Relaxed structures from a DFT study of Rh on Hf's site in HfZrO4 (Pc); polar orthorhombic phase, Hf and Zr in alternate (001) planes

They can include metastable forms, forms that only their symmetry keeps from distorting, and reference structures, such as a clean host or a free molecule. Many lattices were held, and may come from another functional. Learned potentials proposed many of the starting structures, and made any amorphous part.

A supercell with the defect (23 Hf, 96 O, 1 Rh and 24 Zr atoms, charge -3), relaxed in r2SCAN:
144
Lattice="-5.2731 -10.1022 5.0861 -5.25 5.0511 -10.1482 5.2808 -5.0511 -10.1641" pbc="T T T"
Zr -0.117 -1.087 -17.847
O -1.38 -4.867 -16.482
O -1.356 0.22 -16.47
O -0.71 -2.189 -15.954
Hf 0.191 -3.861 -15.251
Hf -2.44 -6.225 -15.224
Hf -2.412 -1.16 -15.234
O -3.834 -5.262 -13.961
O -1.195 -4.852 -13.967
O -3.81 -0.186 -13.952
O -1.18 0.197 -13.961
O -1.931 -7.228 -13.426
O -4.562 -2.898 -13.401
O 0.693 -2.887 -13.427
O -1.93 -2.166 -13.412
O -4.559 -7.976 -12.996
Zr -2.825 -8.945 -12.697
Zr -5.419 -6.271 -12.667
Zr -0.149 -6.245 -12.697
Zr -2.782 -3.876 -12.693
Zr 2.486 -3.868 -12.716
Zr -0.137 -1.176 -12.699
Zr -2.785 1.206 -12.664
O 3.746 -4.949 -11.467
O -4.022 -10.319 -11.356
O -1.385 -9.909 -11.413
O -4.015 -5.259 -11.393
O 1.198 -5.231 -11.424
O -1.406 -4.861 -11.413
O -4.041 -0.202 -11.395
O -1.391 0.176 -11.42
O -0.698 -7.23 -10.853
O -3.345 -2.865 -10.865
O 1.915 -2.857 -10.878
O -5.975 -2.211 -10.855
O -0.717 -2.196 -10.874
O -5.966 -7.194 -10.753
O -3.298 2.113 -10.785
O -3.264 -7.976 -10.683
Hf -2.436 -11.261 -10.162
Hf -5.06 -8.912 -10.151
Hf -5.087 -3.897 -10.151
Hf 0.179 -3.884 -10.171
Hf -2.448 -1.171 -10.16
Hf 0.191 -8.935 -10.144
Hf -2.439 -6.233 -10.137
Hf 2.817 -6.219 -10.127
Hf -5.083 1.176 -10.122
O -3.826 -10.308 -8.866
O -1.18 -9.932 -8.885
O -3.836 -5.254 -8.876
O 1.377 -5.263 -8.906
O -6.47 -4.869 -8.889
O -1.215 -4.851 -8.889
O 3.939 -4.907 -8.853
O -3.819 -0.215 -8.874
O -6.435 0.155 -8.869
O -1.192 0.174 -8.912
O -1.922 -12.276 -8.355
O 3.359 -7.271 -8.375
O 0.702 -2.899 -8.356
O -1.929 -2.177 -8.352
O -4.589 -7.955 -8.28
O 0.695 -7.915 -8.329
O -7.224 -7.194 -8.296
O -1.929 -7.191 -8.292
O -4.549 -2.902 -8.34
O -7.143 -2.195 -8.334
O -4.578 2.148 -8.31
Zr 2.524 -3.894 -7.666
Zr -0.139 -11.371 -7.576
Zr -2.774 -8.919 -7.623
Zr 2.504 -8.912 -7.606
Zr -5.424 -6.224 -7.606
Zr -0.139 -6.22 -7.609
Zr -8.104 -3.869 -7.578
Zr -2.775 -3.875 -7.613
Zr -5.402 -1.201 -7.603
Zr -0.141 -1.195 -7.639
Zr -2.79 1.194 -7.619
O -1.399 0.172 -6.369
O -4.031 -10.29 -6.332
O 1.234 -10.277 -6.339
O -1.407 -9.86 -6.334
O -9.136 -5.466 -6.35
O -4.008 -5.249 -6.323
O 1.263 -5.236 -6.337
O -6.614 -4.822 -6.323
O -1.381 -4.844 -6.322
O -4.033 -0.189 -6.322
Rh 0.187 -13.931 -6.009
O -0.75 -12.181 -5.783
O -3.334 -7.908 -5.777
O 1.918 -7.9 -5.773
O -5.975 -7.243 -5.796
O -0.693 -7.22 -5.769
O 1.933 -2.859 -5.772
O -8.596 -2.81 -5.844
O -3.347 -2.847 -5.804
O -5.968 -2.182 -5.756
O -0.707 -2.195 -5.803
O -3.341 2.18 -5.766
Hf -2.443 -11.273 -5.076
Hf -5.085 -8.924 -5.088
Hf 0.174 -8.936 -5.091
Hf -2.434 -6.22 -5.075
Hf -5.075 -3.883 -5.074
Hf 0.211 -3.86 -5.064
Hf -2.442 -1.163 -5.085
Hf -7.706 -6.214 -5.043
O -1.208 0.23 -3.855
O -3.86 -10.298 -3.825
O -1.216 -9.896 -3.832
O -3.803 -5.227 -3.802
O -6.433 -4.883 -3.812
O -1.181 -4.856 -3.798
O -3.84 -0.201 -3.813
O -9.018 -5.361 -3.691
O -4.557 -7.931 -3.304
O -7.156 -7.266 -3.252
O -1.924 -7.217 -3.283
O -4.57 -2.888 -3.254
O 0.7 -2.863 -3.253
O -1.934 -2.173 -3.297
O -1.978 -12.225 -3.218
Zr -2.773 -8.935 -2.584
Zr -5.407 -6.24 -2.531
Zr -0.161 -6.242 -2.525
Zr -2.771 -3.855 -2.511
Zr -0.168 -1.122 -2.51
O -4.029 -10.304 -1.282
O -1.411 -9.906 -1.258
O -4.059 -5.246 -1.236
O -1.438 -4.899 -1.232
O -3.346 -7.898 -0.852
O -6.021 -7.259 -0.76
O -3.37 -2.852 -0.722
O -0.729 -2.22 -0.723
Hf -5.073 -8.919 -0.055
Hf -2.469 -11.266 0.012
Hf -2.497 -6.274 0.044
O -3.884 -10.245 1.236
O -3.792 -5.154 1.265
O -4.416 -7.722 1.491
